Relaxed structures from a DFT study of the 180° domain wall on (21-30) in wurtzite Ga0.685Sc0.315N

They can include metastable forms and reference structures, such as a clean host or a free molecule. Learned potentials proposed many of the starting structures, and made any amorphous part.

The alloy with the wall at one place (Ga74N108Sc34), relaxed in r2SCAN+rVV10:
216
Lattice="10.4216 0 0.0028 0 8.6975 -0.0068 0.0078 3.0803 29.1702" pbc="T T T"
Ga 10.032 0.199 0.377
N 2.786 0.283 0.372
Ga 4.775 0.285 0.364
N 8.059 0.127 0.466
N 0.128 1.995 0.722
Sc 7.466 2.041 0.812
Ga 2.141 2.089 0.767
N 5.358 2.094 0.764
N 2.815 5.901 1.47
Ga 4.826 5.869 1.469
Sc 10.066 5.923 1.521
N 7.974 5.874 1.686
N 5.441 7.692 1.66
Ga 2.198 7.756 1.789
Ga 7.392 7.7 1.852
N 0.265 7.843 1.85
N 2.787 2.739 2.515
Ga 4.764 2.782 2.492
Sc 10.064 2.708 2.586
N 7.994 2.82 2.656
N 0.339 4.594 2.904
Ga 2.253 4.619 2.868
N 5.364 4.613 2.864
Ga 7.352 4.606 2.997
Sc 4.857 8.361 3.544
N 2.779 8.333 3.567
Ga 9.998 8.406 3.596
N 8.009 8.484 3.562
Ga 2.216 1.478 3.947
N 5.413 1.642 3.932
N 0.289 1.428 4.034
Ga 7.372 1.594 4.019
Ga 4.763 5.204 4.65
N 2.767 5.247 4.688
N 8.049 5.098 4.75
Sc 10.129 5.197 4.761
N 5.476 6.975 4.931
Ga 2.138 7.15 4.987
Sc 7.538 7.077 5.042
N 0.126 7.218 5.068
N 2.807 2.117 5.704
Ga 4.79 2.181 5.688
N 7.975 2.118 5.811
Sc 10.054 2.059 5.87
Ga 2.232 3.944 6.119
N 5.397 4.004 6.066
Ga 7.37 3.953 6.151
N 0.3 3.954 6.281
N 2.788 7.779 6.708
Sc 4.865 7.69 6.753
Ga 9.984 7.705 6.914
N 5.475 0.933 6.997
N 7.996 7.735 6.982
Ga 2.182 0.885 7.142
Ga 7.405 0.897 7.211
N 0.225 9.47 7.369
Ga 4.819 4.568 7.849
N 2.872 4.466 7.872
N 8.02 4.6 7.914
Ga 9.982 4.578 7.956
N 0.171 6.402 8.217
Sc 2.243 6.407 8.192
N 5.386 6.383 8.291
Ga 7.366 6.43 8.322
Sc 4.866 1.52 8.861
N 2.79 1.551 8.859
N 7.984 1.506 9.013
Ga 9.968 1.504 9.063
N 5.511 3.421 9.219
Ga 2.128 3.332 9.291
Ga 7.431 3.38 9.332
N 0.156 3.359 9.379
Ga 4.789 7.029 10.042
N 2.793 6.984 10.107
N 7.957 7.059 10.081
Sc 10.017 7.057 10.102
N 5.427 8.839 10.298
Ga 7.383 8.905 10.39
Sc 2.199 8.975 10.371
N 0.111 9.03 10.498
Sc 4.771 4.03 11.038
N 2.677 3.936 11.092
N 8.028 3.98 11.125
Ga 9.999 3.933 11.187
N 5.48 5.903 11.438
Ga 2.149 5.768 11.518
Ga 7.401 5.825 11.49
N 0.191 5.737 11.612
Sc 4.917 9.562 12.187
N 7.911 9.559 12.224
N 2.863 9.661 12.166
Ga 9.909 9.573 12.259
Ga 2.156 2.697 12.502
N 5.43 2.796 12.488
Ga 7.392 2.768 12.518
N 0.145 2.685 12.566
N 2.821 6.395 13.213
Sc 4.914 6.435 13.347
N 7.967 6.442 13.284
Ga 10 6.456 13.305
N 0.118 8.292 13.595
Sc 2.252 8.332 13.606
Ga 7.381 8.27 13.638
N 5.346 8.367 13.796
N 2.307 3.161 14.415
Ga 0.259 3.285 14.416
N 7.486 3.403 14.363
Sc 5.364 3.31 14.478
Sc 2.67 5.13 14.847
N 10.154 5.149 14.806
Ga 8.099 5.16 14.796
N 4.767 5.184 14.981
N 7.489 8.803 15.485
Ga 0.242 8.917 15.456
N 2.228 8.959 15.568
Ga 5.518 8.865 15.653
N 10.09 2.044 15.771
Sc 8.027 2.054 15.828
Ga 2.916 2.022 15.911
N 4.899 1.966 16.027
Ga 0.239 5.813 16.607
Ga 5.51 5.78 16.645
N 7.482 5.771 16.553
N 2.168 5.749 16.762
N 10.059 7.649 16.789
Ga 8.106 7.616 16.852
N 4.961 7.616 17.027
Sc 2.872 7.673 17.013
Sc 0.275 2.747 17.648
N 2.358 2.684 17.69
N 7.46 2.74 17.728
Ga 5.484 2.693 17.751
N 4.865 4.551 18.042
Ga 8.081 4.573 18
N 10.023 4.668 18.044
Ga 2.904 4.517 18.073
N 7.552 8.369 18.585
Sc 0.163 8.296 18.729
Ga 5.575 8.321 18.725
N 2.243 8.378 18.847
N 4.879 10.116 19.124
Ga 2.911 10.174 19.142
Ga 8.083 10.183 19.089
N 10.031 10.247 19.186
N 7.422 5.111 19.72
N 2.264 5.086 19.835
Ga 5.495 5.134 19.784
Ga 0.296 5.165 19.819
N 10.019 6.94 20.17
Sc 2.962 7.039 20.23
N 5.11 7.069 20.19
Sc 7.916 7.051 20.172
N 7.409 10.634 20.847
Ga 5.475 10.728 20.874
Ga 0.315 10.815 20.908
N 2.282 10.757 20.93
N 4.846 3.873 21.134
Sc 8.106 3.874 21.215
Ga 2.871 3.897 21.252
N 10.194 3.961 21.282
Sc 0.205 7.68 21.983
Ga 5.54 7.737 22.021
N 2.287 7.722 22.052
N 7.506 7.712 22.134
N 4.883 9.566 22.344
Ga 8.069 9.57 22.317
N 10.014 9.636 22.27
Ga 2.924 9.543 22.357
Sc 5.407 4.567 23.016
N 7.481 4.619 23.034
Ga 0.321 4.582 23.068
N 2.324 4.57 23.069
N 4.81 6.513 23.323
Ga 2.872 6.469 23.405
Ga 8.121 6.396 23.452
N 10.086 6.372 23.49
N 7.461 10.283 24.031
Sc 0.272 10.194 24.127
N 2.348 10.171 24.112
Ga 5.488 10.206 24.128
Ga 8.084 3.404 24.428
Ga 2.906 3.295 24.497
N 10.045 3.42 24.479
N 4.842 3.296 24.562
Ga 0.317 7.025 25.196
Sc 5.403 7.031 25.228
N 7.47 6.953 25.18
N 2.312 7.105 25.169
Sc 8.054 8.894 25.504
Ga 2.897 8.953 25.544
N 10.14 8.838 25.609
N 4.864 9.015 25.569
Ga 0.279 3.904 26.244
N 7.433 3.998 26.154
N 2.224 3.796 26.252
Ga 5.487 3.911 26.293
N 10.125 5.737 26.536
Ga 8.127 5.762 26.542
N 4.845 5.7 26.743
Sc 2.781 5.753 26.704
N 7.346 9.545 27.291
Ga 0.302 9.524 27.356
N 2.292 9.488 27.376
Ga 5.429 9.565 27.352
Ga 2.854 11.339 27.674
N 4.87 11.387 27.694
Sc 8.049 11.401 27.652
N 10.16 11.368 27.652
N 7.567 6.33 28.319
Ga 5.505 6.369 28.414
Sc 0.103 6.481 28.418
N 2.226 6.506 28.541
N 9.936 8.426 28.729
N 4.969 8.238 28.77
Ga 2.911 8.269 28.791
Sc 7.831 8.317 28.832

The alloy with the wall at one place (Ga74N108Sc34), relaxed in r2SCAN+rVV10:
216
Lattice="10.4216 0 0 0 8.6975 0 0.0156 3.0575 29.1726" pbc="T T T"
Ga 10.031 0.199 0.374
N 2.786 0.283 0.373
Ga 4.774 0.286 0.365
N 8.057 0.127 0.467
N 0.127 1.995 0.722
Sc 7.466 2.042 0.812
Ga 2.139 2.09 0.768
N 5.358 2.094 0.765
N 2.814 5.9 1.471
Ga 4.824 5.869 1.472
Sc 10.065 5.923 1.52
N 7.972 5.873 1.688
N 5.439 7.693 1.663
Ga 2.197 7.756 1.79
Ga 7.39 7.7 1.853
N 0.264 7.843 1.851
N 2.786 2.738 2.517
Ga 4.763 2.781 2.493
Sc 10.062 2.708 2.583
N 7.992 2.819 2.658
N 0.338 4.593 2.905
Ga 2.252 4.618 2.87
N 5.363 4.613 2.868
Ga 7.35 4.606 2.999
Sc 4.856 8.36 3.547
N 2.777 8.332 3.568
Ga 9.996 8.405 3.594
N 8.007 8.483 3.564
Ga 2.215 1.477 3.948
N 5.411 1.642 3.935
N 0.288 1.427 4.034
Ga 7.369 1.593 4.02
N 2.765 5.245 4.69
Ga 4.761 5.203 4.654
N 8.047 5.096 4.754
Sc 10.127 5.195 4.76
N 5.474 6.975 4.936
Ga 2.137 7.148 4.988
Sc 7.536 7.075 5.043
N 0.124 7.216 5.067
N 2.805 2.115 5.705
Ga 4.789 2.179 5.692
N 7.972 2.116 5.813
Sc 10.052 2.057 5.866
Ga 2.231 3.942 6.122
N 5.394 4.003 6.072
Ga 7.368 3.951 6.155
N 0.298 3.951 6.283
N 2.788 7.776 6.708
Sc 4.866 7.689 6.76
Ga 9.981 7.7 6.91
N 5.473 0.933 7.003
N 7.993 7.731 6.986
Ga 2.181 0.882 7.144
Ga 7.403 0.894 7.213
N 0.223 9.465 7.371
N 2.868 4.465 7.875
Ga 4.816 4.566 7.857
N 8.02 4.595 7.918
Ga 9.982 4.575 7.957
N 0.166 6.399 8.217
Sc 2.237 6.407 8.191
N 5.385 6.379 8.298
Ga 7.36 6.424 8.322
N 2.788 1.544 8.859
Sc 4.862 1.523 8.868
N 7.989 1.501 9.013
Ga 9.974 1.504 9.052
N 5.507 3.424 9.234
Ga 2.133 3.324 9.293
Ga 7.427 3.372 9.334
N 0.159 3.353 9.38
N 2.805 6.981 10.103
Ga 4.789 7.028 10.051
N 7.938 7.053 10.087
Sc 9.998 7.063 10.097
N 5.428 8.837 10.293
Ga 7.382 8.905 10.394
Sc 2.222 8.97 10.39
N 0.134 9.031 10.489
N 2.696 3.933 11.092
Sc 4.784 4.029 11.067
N 8.014 3.972 11.13
Ga 9.985 3.935 11.18
Ga 2.141 5.749 11.451
Ga 7.399 5.816 11.485
N 5.422 5.921 11.474
N 0.154 5.726 11.553
N 2.902 9.685 12.149
Sc 4.994 9.547 12.204
N 7.917 9.562 12.21
Ga 9.955 9.617 12.209
Ga 2.182 2.701 12.513
N 5.449 2.788 12.512
Ga 7.411 2.758 12.537
N 0.17 2.703 12.57
N 2.264 6.39 13.279
N 7.598 6.41 13.347
Ga 0.252 6.403 13.371
Sc 5.457 6.47 13.458
Ga 8.111 8.225 13.696
N 10.139 8.278 13.666
Sc 2.706 8.358 13.71
N 4.795 8.347 13.874
N 2.32 3.177 14.429
Ga 0.275 3.284 14.432
N 7.513 3.401 14.375
Sc 5.391 3.312 14.49
Sc 2.749 5.148 14.843
Ga 8.155 5.179 14.756
N 10.151 5.151 14.802
N 4.809 5.204 14.949
N 7.445 8.773 15.421
Ga 0.25 8.926 15.453
Ga 5.493 8.845 15.588
N 2.18 8.988 15.596
Sc 8.01 2.041 15.833
N 10.072 2.05 15.772
Ga 2.921 2.04 15.927
N 4.91 1.961 16.029
N 7.496 5.768 16.542
Ga 0.246 5.819 16.612
N 2.18 5.752 16.749
Ga 5.525 5.785 16.651
Ga 8.091 7.618 16.844
N 10.049 7.654 16.787
N 4.963 7.62 17.022
Sc 2.869 7.683 17.02
Sc 0.272 2.749 17.649
N 2.358 2.694 17.699
N 7.463 2.744 17.73
Ga 5.489 2.69 17.752
N 4.868 4.552 18.034
Ga 8.086 4.58 17.991
N 10.031 4.671 18.041
Ga 2.905 4.525 18.074
N 7.55 8.379 18.574
Sc 0.157 8.3 18.728
Ga 5.573 8.328 18.715
N 2.241 8.381 18.851
N 4.877 10.12 19.126
Ga 2.91 10.179 19.146
Ga 8.084 10.189 19.09
N 10.031 10.25 19.186
N 7.424 5.115 19.715
N 2.266 5.095 19.835
Ga 5.498 5.138 19.779
Ga 0.297 5.171 19.82
N 10.013 6.944 20.166
Sc 2.967 7.045 20.233
N 5.115 7.074 20.186
Sc 7.91 7.057 20.165
N 7.409 10.638 20.847
Ga 5.475 10.731 20.874
Ga 0.315 10.819 20.91
N 2.282 10.762 20.932
N 4.847 3.878 21.129
Sc 8.107 3.88 21.212
Ga 2.872 3.902 21.251
N 10.195 3.966 21.279
Sc 0.203 7.683 21.982
Ga 5.542 7.74 22.019
N 2.285 7.726 22.053
N 7.507 7.715 22.132
N 4.884 9.569 22.345
Ga 8.07 9.573 22.317
N 10.015 9.64 22.268
Ga 2.924 9.547 22.358
Sc 5.407 4.57 23.014
N 7.482 4.621 23.033
Ga 0.321 4.585 23.068
N 2.325 4.573 23.069
N 4.81 6.516 23.321
Ga 2.872 6.472 23.405
Ga 8.121 6.399 23.45
N 10.086 6.375 23.487
N 7.462 10.286 24.032
Sc 0.272 10.196 24.128
N 2.348 10.174 24.113
Ga 5.488 10.209 24.128
Ga 8.084 3.407 24.427
Ga 2.906 3.298 24.497
N 10.045 3.423 24.476
N 4.843 3.299 24.561
Ga 0.317 7.027 25.196
Sc 5.403 7.033 25.227
N 7.47 6.955 25.179
N 2.312 7.107 25.169
Sc 8.054 8.896 25.504
Ga 2.897 8.955 25.544
N 10.14 8.841 25.607
N 4.864 9.017 25.57
Ga 0.279 3.906 26.244
N 7.433 4 26.154
N 2.225 3.798 26.253
Ga 5.487 3.913 26.292
N 10.125 5.739 26.534
Ga 8.127 5.764 26.541
N 4.845 5.702 26.743
Sc 2.781 5.755 26.704
N 7.346 9.547 27.292
Ga 0.302 9.526 27.357
N 2.292 9.489 27.377
Ga 5.429 9.566 27.353
N 10.159 11.369 27.649
Ga 2.854 11.341 27.674
N 4.87 11.389 27.695
Sc 8.049 11.403 27.652
N 7.568 6.331 28.319
Ga 5.505 6.37 28.415
Sc 0.102 6.482 28.419
N 2.225 6.507 28.543
N 9.935 8.428 28.728
N 4.969 8.239 28.772
Ga 2.911 8.27 28.792
Sc 7.831 8.319 28.833

The alloy with the wall at one place (Ga74N108Sc34), relaxed in r2SCAN+rVV10:
216
Lattice="10.4216 0 0 0 8.6975 0 0.0156 3.0575 29.1726" pbc="T T T"
Ga 10.035 0.2 0.377
N 2.788 0.283 0.375
Ga 4.776 0.286 0.367
N 8.061 0.127 0.468
N 0.13 1.996 0.724
Sc 7.468 2.041 0.813
Ga 2.142 2.089 0.77
N 5.359 2.095 0.767
N 2.815 5.901 1.474
Ga 4.826 5.87 1.473
Sc 10.067 5.923 1.521
N 7.974 5.874 1.688
N 5.441 7.693 1.664
Ga 2.198 7.756 1.794
Ga 7.392 7.7 1.854
N 0.266 7.844 1.855
N 2.787 2.739 2.52
Ga 4.764 2.782 2.494
Sc 10.063 2.708 2.586
N 7.993 2.82 2.657
N 0.338 4.595 2.907
Ga 2.252 4.619 2.874
N 5.363 4.613 2.869
Ga 7.351 4.606 2.997
Sc 4.856 8.361 3.548
N 2.777 8.333 3.574
Ga 9.996 8.406 3.598
N 8.007 8.484 3.564
N 5.411 1.643 3.936
N 0.287 1.429 4.038
Ga 2.214 1.479 3.952
Ga 7.369 1.594 4.02
N 2.764 5.247 4.696
Ga 4.759 5.204 4.655
N 8.046 5.098 4.75
Sc 10.126 5.197 4.762
N 5.472 6.975 4.935
Sc 7.534 7.076 5.043
Ga 2.134 7.15 4.995
N 0.123 7.218 5.074
N 2.803 2.118 5.71
Ga 4.786 2.181 5.692
N 7.971 2.119 5.812
Sc 10.051 2.06 5.871
Ga 2.228 3.945 6.131
N 5.391 4.005 6.073
Ga 7.366 3.954 6.151
N 0.296 3.955 6.287
N 2.781 7.778 6.718
Sc 4.858 7.689 6.757
Ga 9.98 7.703 6.918
N 5.47 0.932 6.999
N 7.992 7.734 6.983
Ga 2.177 0.887 7.149
Ga 7.4 0.895 7.209
N 0.22 0.773 7.379
N 2.864 4.467 7.888
Ga 4.811 4.569 7.856
N 8.015 4.602 7.909
Ga 9.978 4.58 7.958
N 0.165 6.402 8.228
Sc 2.236 6.41 8.208
N 5.376 6.385 8.298
Ga 7.359 6.43 8.32
Sc 4.863 1.521 8.863
N 2.79 1.553 8.865
N 7.974 1.505 9.008
Ga 9.959 1.504 9.061
N 5.502 3.424 9.23
Ga 2.129 3.331 9.315
Ga 7.425 3.382 9.324
N 0.157 3.356 9.381
Ga 4.776 7.028 10.05
N 2.778 6.984 10.131
N 7.946 7.06 10.078
Sc 10.009 7.057 10.113
N 5.413 8.84 10.306
Ga 7.372 8.905 10.387
Sc 2.19 8.984 10.38
N 0.106 9.034 10.498
N 2.663 3.924 11.13
Sc 4.766 4.02 11.055
N 8.031 3.982 11.1
Ga 10.003 3.934 11.178
N 5.462 5.903 11.448
Ga 2.126 5.76 11.531
Ga 7.388 5.82 11.475
N 0.165 5.739 11.63
Sc 4.892 9.565 12.189
N 7.918 9.554 12.206
N 2.829 9.666 12.183
Ga 9.912 9.562 12.258
N 5.484 2.788 12.497
Ga 7.401 2.76 12.491
N 0.137 2.694 12.615
Ga 2.135 2.709 12.6
N 2.794 6.372 13.256
Sc 4.854 6.436 13.347
N 7.94 6.439 13.28
Ga 9.932 6.418 13.358
N 0.083 8.274 13.601
Sc 2.212 8.322 13.604
Ga 7.37 8.278 13.614
N 5.332 8.37 13.786
N 7.885 3.413 14.259
Ga 9.899 3.356 14.324
N 2.858 3.179 14.368
Sc 4.967 3.264 14.429
Sc 2.194 5.073 14.744
Ga 7.387 5.223 14.724
N 0.062 5.155 14.752
N 5.378 5.204 14.897
Ga 0.213 8.953 15.441
N 7.495 8.77 15.471
N 2.212 8.988 15.552
Ga 5.531 8.83 15.651
N 10.007 2.045 15.772
Ga 2.959 2.004 15.934
Sc 7.911 2.042 15.853
N 4.998 1.946 16.061
Ga 0.234 5.814 16.608
N 7.52 5.789 16.609
N 2.221 5.721 16.711
Ga 5.537 5.799 16.722
N 10.095 7.658 16.785
Ga 8.143 7.614 16.851
N 4.939 7.615 17.036
Sc 2.85 7.664 16.982
Sc 0.274 2.741 17.609
N 2.371 2.676 17.68
Ga 5.512 2.695 17.781
N 7.476 2.758 17.762
N 4.869 4.544 18.049
Ga 8.114 4.58 18.01
N 10.056 4.666 18.041
Ga 2.911 4.512 18.056
N 7.56 8.382 18.577
Sc 0.176 8.305 18.731
Ga 5.582 8.33 18.726
N 2.256 8.371 18.832
N 4.885 10.117 19.138
Ga 2.918 10.169 19.14
Ga 8.103 10.187 19.1
N 10.049 10.257 19.176
N 7.436 5.117 19.73
N 2.28 5.087 19.824
Ga 5.51 5.135 19.794
Ga 0.315 5.167 19.82
N 10.029 6.942 20.163
Sc 2.976 7.04 20.221
N 5.124 7.071 20.189
Sc 7.926 7.059 20.168
N 7.421 10.635 20.855
Ga 5.487 10.727 20.884
Ga 0.327 10.819 20.903
N 2.293 10.757 20.926
N 4.857 3.874 21.137
Ga 2.882 3.898 21.247
Sc 8.119 3.877 21.221
N 10.208 3.965 21.278
Sc 0.216 7.68 21.981
N 2.298 7.721 22.045
Ga 5.551 7.737 22.022
N 7.517 7.713 22.135
Ga 8.081 9.57 22.322
N 10.026 9.637 22.264
Ga 2.933 9.543 22.356
N 4.893 9.565 22.35
Sc 5.417 4.568 23.02
N 7.49 4.619 23.039
Ga 0.331 4.583 23.069
N 2.334 4.57 23.066
N 4.819 6.514 23.323
Ga 2.881 6.47 23.402
Ga 8.131 6.397 23.453
N 10.096 6.373 23.487
N 7.471 10.283 24.036
Sc 0.28 10.194 24.126
N 2.355 10.171 24.111
Ga 5.497 10.206 24.133
Ga 8.093 3.404 24.431
Ga 2.913 3.295 24.496
N 10.053 3.421 24.477
N 4.85 3.296 24.565
Ga 0.325 7.025 25.196
Sc 5.41 7.032 25.23
N 7.477 6.954 25.181
N 2.32 7.105 25.167
Sc 8.062 8.893 25.508
Ga 2.903 8.953 25.544
N 10.148 8.839 25.607
N 4.87 9.015 25.573
Ga 0.285 3.904 26.246
N 7.439 3.998 26.157
N 2.231 3.796 26.252
Ga 5.493 3.911 26.296
N 10.131 5.738 26.534
Ga 8.132 5.763 26.544
N 4.85 5.701 26.745
Sc 2.786 5.753 26.704
N 7.35 9.545 27.294
Ga 0.307 9.525 27.358
N 2.297 9.488 27.377
Ga 5.434 9.565 27.356
Ga 2.858 11.34 27.675
N 4.874 11.388 27.698
Sc 8.055 11.401 27.654
N 10.165 11.369 27.651
N 7.571 6.33 28.32
Ga 5.508 6.37 28.417
Sc 0.106 6.481 28.42
N 2.23 6.505 28.543
N 9.94 8.428 28.729
N 4.972 8.238 28.774
Ga 2.914 8.269 28.794
Sc 7.835 8.317 28.835

The alloy with the wall at one place (Ga74N108Sc34), relaxed in r2SCAN+rVV10:
216
Lattice="10.4216 0 0 0 8.6975 0 0.0156 3.0575 29.1726" pbc="T T T"
Ga 10.033 0.201 0.377
N 2.787 0.284 0.374
Ga 4.775 0.287 0.367
N 8.059 0.128 0.468
N 0.13 1.997 0.724
Sc 7.466 2.042 0.813
Ga 2.142 2.09 0.77
N 5.358 2.096 0.767
N 2.816 5.901 1.474
Ga 4.826 5.87 1.474
Sc 10.066 5.925 1.523
N 7.973 5.875 1.69
N 5.441 7.695 1.663
Ga 2.198 7.757 1.792
Ga 7.391 7.702 1.854
N 0.266 7.845 1.853
N 2.787 2.739 2.519
Ga 4.764 2.782 2.496
Sc 10.063 2.709 2.585
N 7.993 2.82 2.658
N 0.339 4.594 2.906
Ga 2.253 4.619 2.873
N 5.363 4.613 2.87
Ga 7.351 4.606 2.999
Sc 4.856 8.361 3.548
N 2.778 8.333 3.571
Ga 9.997 8.406 3.596
N 8.008 8.484 3.564
N 5.411 1.643 3.937
N 0.289 1.428 4.035
Ga 2.216 1.478 3.951
Ga 7.37 1.593 4.02
N 2.765 5.246 4.694
Ga 4.761 5.202 4.658
N 8.047 5.095 4.753
Sc 10.127 5.196 4.76
N 5.473 6.974 4.935
Ga 2.136 7.149 4.992
Sc 7.536 7.074 5.041
N 0.125 7.216 5.069
N 2.805 2.116 5.71
Ga 4.788 2.179 5.695
N 7.972 2.116 5.812
Sc 10.052 2.058 5.866
Ga 2.231 3.943 6.128
N 5.393 4.003 6.078
Ga 7.366 3.951 6.153
N 0.298 3.953 6.281
N 2.786 7.777 6.713
Sc 4.862 7.687 6.758
Ga 9.981 7.701 6.912
N 5.471 0.93 7.004
N 7.993 7.731 6.981
Ga 2.18 0.884 7.149
Ga 7.402 0.892 7.21
N 0.223 9.467 7.37
N 2.868 4.464 7.883
Ga 4.814 4.565 7.865
N 8.015 4.596 7.914
Ga 9.979 4.574 7.953
N 0.166 6.397 8.219
Sc 2.237 6.407 8.198
N 5.381 6.383 8.3
Ga 7.363 6.427 8.321
N 2.792 1.548 8.866
Sc 4.866 1.516 8.87
N 7.978 1.5 9.009
Ga 9.966 1.5 9.051
N 5.501 3.42 9.245
Ga 2.136 3.33 9.308
Ga 7.426 3.374 9.331
N 0.161 3.352 9.371
N 2.783 6.982 10.116
Ga 4.778 7.025 10.05
N 7.951 7.056 10.078
Sc 10.015 7.051 10.103
N 5.412 8.841 10.323
Ga 7.375 8.902 10.392
Sc 2.21 8.978 10.389
N 0.122 9.026 10.481
N 2.684 3.926 11.12
Sc 4.789 4.005 11.084
N 8.021 3.971 11.113
Ga 9.995 3.926 11.164
N 5.462 5.901 11.448
Ga 2.143 5.765 11.519
Ga 7.388 5.816 11.474
N 0.177 5.726 11.613
N 7.914 9.544 12.206
Sc 4.925 9.555 12.22
Ga 9.906 9.558 12.223
N 2.857 9.66 12.196
Ga 7.412 2.753 12.532
N 0.136 2.684 12.578
Ga 2.12 2.706 12.559
N 5.487 2.787 12.569
N 2.832 6.409 13.227
N 7.93 6.421 13.28
Ga 9.92 6.397 13.326
Sc 4.896 6.435 13.355
N 0.105 8.255 13.561
Sc 2.202 8.334 13.627
Ga 7.379 8.279 13.662
N 5.428 8.363 13.838
Ga 9.954 3.34 14.322
N 7.99 3.384 14.289
N 2.738 3.193 14.363
Sc 4.831 3.234 14.479
Sc 2.177 5.123 14.707
N 0.064 5.172 14.738
Ga 7.401 5.183 14.72
N 5.383 5.158 14.885
Ga 10.009 8.886 15.308
N 8.05 8.799 15.364
N 2.814 8.994 15.481
Ga 4.82 8.93 15.577
N 0.08 2.035 15.691
Ga 2.131 2.046 15.801
Sc 7.566 2.034 15.848
N 5.477 1.976 15.987
Ga 0.253 5.809 16.6
N 7.504 5.802 16.6
N 2.235 5.687 16.683
Ga 5.513 5.814 16.693
N 10.18 7.654 16.813
Ga 8.137 7.601 16.873
Sc 2.787 7.639 17.018
N 4.899 7.61 17.035
N 2.268 2.674 17.682
Sc 0.153 2.752 17.675
Ga 5.556 2.709 17.773
N 7.585 2.782 17.793
Ga 2.897 4.481 18.034
N 4.868 4.534 18.029
Ga 8.119 4.625 18.021
N 10.055 4.709 18.053
N 7.544 8.393 18.559
Ga 5.565 8.34 18.688
Sc 0.173 8.299 18.756
N 2.246 8.379 18.859
N 4.878 10.137 19.1
Ga 2.897 10.184 19.109
Ga 8.103 10.181 19.128
N 10.037 10.23 19.229
N 7.422 5.135 19.737
N 2.287 5.097 19.811
Ga 5.496 5.145 19.78
Ga 0.322 5.185 19.831
N 10.006 6.942 20.186
Sc 2.984 7.046 20.232
N 5.13 7.088 20.18
Sc 7.903 7.075 20.175
N 7.404 10.638 20.866
Ga 5.471 10.733 20.87
Ga 0.332 10.822 20.929
N 2.296 10.765 20.921
N 4.852 3.883 21.128
Ga 2.878 3.906 21.24
Sc 8.114 3.884 21.216
N 10.206 3.971 21.28
Sc 0.207 7.688 21.992
N 2.291 7.727 22.05
Ga 5.546 7.746 22.02
N 7.51 7.722 22.144
N 4.886 9.573 22.342
Ga 8.073 9.579 22.333
N 10.019 9.646 22.285
Ga 2.927 9.55 22.352
Sc 5.413 4.573 23.013
N 7.488 4.622 23.035
Ga 0.326 4.589 23.072
N 2.33 4.576 23.063
N 4.815 6.519 23.319
Ga 2.876 6.475 23.404
Ga 8.126 6.401 23.455
N 10.09 6.377 23.494
N 7.462 10.29 24.044
Sc 0.279 10.201 24.14
N 2.354 10.177 24.11
Ga 5.49 10.213 24.13
Ga 8.088 3.41 24.432
Ga 2.91 3.301 24.494
N 10.049 3.428 24.479
N 4.846 3.304 24.561
Ga 0.321 7.029 25.201
Sc 5.405 7.035 25.227
N 7.472 6.956 25.183
N 2.317 7.109 25.169
Sc 8.057 8.896 25.51
Ga 2.901 8.957 25.544
N 10.143 8.841 25.613
N 4.867 9.019 25.57
Ga 0.282 3.909 26.248
N 7.436 4.002 26.158
N 2.228 3.8 26.252
Ga 5.49 3.915 26.294
N 10.128 5.741 26.538
Ga 8.129 5.766 26.546
N 4.848 5.705 26.744
Sc 2.784 5.756 26.706
N 7.348 9.548 27.295
Ga 0.305 9.528 27.362
N 2.296 9.491 27.378
Ga 5.431 9.568 27.354
Ga 2.856 11.342 27.674
N 4.872 11.391 27.696
Sc 8.052 11.404 27.654
N 10.163 11.371 27.652
N 7.568 6.333 28.323
Ga 5.507 6.372 28.417
Sc 0.105 6.485 28.423
N 2.228 6.508 28.544
N 9.937 8.43 28.731
N 4.971 8.241 28.774
Ga 2.913 8.271 28.794
Sc 7.832 8.32 28.836
